Relaxed structures from a DFT study of gaseous MoF4(NH2); name: amidotetrafluoromolybdenum

They can include metastable forms and fragments. An ion may have rearranged or come apart. Learned potentials proposed many of the starting structures.

The neutral form of MoF4(NH2) (4 F, 2 H, 1 Mo and 1 N atoms, doublet), relaxed in ωB97X-D3(BJ):
8
pbc="F F F"
Mo -0.066 -0.525 -0.404
F 0.126 -0.082 -2.162
F 1.785 -0.826 -0.262
F -1.911 -0.171 -0.498
F -0.4 -2.072 0.501
N 0.12 0.942 0.724
H -0.667 1.52 0.989
H 1.013 1.214 1.111

The cation of MoF4(NH2) (4 F, 2 H, 1 Mo and 1 N atoms, charge +1, singlet), relaxed in ωB97X-D3(BJ):
8
pbc="F F F"
Mo -0.48 0.446 -0.133
F 0.326 0.57 -1.729
F -1.986 -0.181 -0.852
F -1.03 0.087 1.535
F -0.139 2.152 0.261
N 0.845 -0.785 0.234
H 1.561 -1.025 -0.448
H 0.904 -1.263 1.13

The anion of MoF4(NH2) (4 F, 2 H, 1 Mo and 1 N atoms, charge -1, triplet), relaxed in ωB97X-D3(BJ):
8
pbc="F F F"
Mo -0.496 0.4 -0.059
F -1.371 0.499 -1.739
F -1.699 -1.086 0.506
F -1.015 1.423 1.453
F 0.782 1.828 -0.613
N 0.986 -0.795 0.119
H 1.937 -0.513 -0.072
H 0.876 -1.756 0.406
